Relaxed point defects in TaSi2 (P6422)

Each is one defect in a periodic cell, named by the atoms that it adds and removes. Nearby atoms may have rearranged, and its site needn't be the most stable one. Unless it was free, the lattice is the bulk crystal's, which may come from another functional.

Co in place of one Si atom (CoSi47Ta24, net moment 1.6 μB), relaxed in r2SCAN:
72
Lattice="4.7795 8.2783 0 4.7795 -8.2783 0 0 0 -13.1106" pbc="T T T"
Si 7.18 -2.841 -13.109
Ta 2.423 -0.019 -13.109
Si 2.285 2.743 -13.086
Si 1.102 0.685 -10.996
Si 6.008 -4.818 -10.927
Si 3.527 -3.485 -10.921
Ta 5.981 -2.068 -10.928
Si 3.636 -0.652 -10.918
Si 8.429 -0.644 -10.94
Si 5.923 0.66 -10.92
Ta 3.6 2.075 -10.925
Ta 8.355 2.07 -10.873
Si 6.054 3.474 -10.939
Si 3.532 4.795 -10.93
Ta 5.967 6.204 -10.931
Si 1.14 -0.642 -8.76
Ta 5.966 -6.21 -8.739
Si 3.532 -4.792 -8.726
Si 6.034 -3.484 -8.744
Ta 3.58 -2.067 -8.74
Si 5.916 -0.659 -8.74
Si 8.426 0.645 -8.729
Si 3.642 0.659 -8.743
Ta 5.983 2.069 -8.735
Si 3.525 3.482 -8.742
Si 6.027 4.795 -8.74
Ta 3.588 6.204 -8.738
Si 4.779 -6.969 -6.555
Ta 4.779 -4.139 -6.555
Si 2.388 -2.825 -6.556
Si 7.171 -2.825 -6.555
Si 4.779 -1.316 -6.555
Ta 2.393 -0.003 -6.559
Ta 7.166 -0.003 -6.551
Si 4.779 1.311 -6.555
Si 2.389 2.825 -6.56
Si 7.17 2.825 -6.551
Ta 4.779 4.14 -6.555
Si 4.779 6.967 -6.555
Ta 3.593 -6.21 -4.372
Si 6.027 -4.792 -4.385
Si 3.525 -3.484 -4.367
Ta 5.979 -2.067 -4.371
Si 3.643 -0.659 -4.371
Si 8.419 -0.642 -4.351
Si 1.133 0.645 -4.382
Si 5.917 0.659 -4.368
Ta 3.576 2.069 -4.376
Si 6.034 3.482 -4.368
Si 3.532 4.795 -4.37
Ta 5.971 6.204 -4.372
Si 3.551 -4.818 -2.184
Si 6.032 -3.485 -2.189
Ta 3.578 -2.068 -2.183
Si 5.923 -0.652 -2.192
Si 1.13 -0.644 -2.171
Si 3.636 0.66 -2.19
Ta 1.204 2.07 -2.238
Ta 5.959 2.075 -2.185
Si 3.505 3.474 -2.172
Si 6.027 4.795 -2.181
Ta 3.592 6.204 -2.18
Si 8.457 0.685 -2.115
Co 4.779 -6.915 0
Ta 4.779 -4.108 0
Si 2.379 -2.841 -0.002
Si 4.779 -1.312 0
Ta 7.136 -0.019 -0.001
Si 4.779 1.322 0
Si 7.274 2.743 -0.025
Ta 4.779 4.124 0
Si 4.779 7.101 0
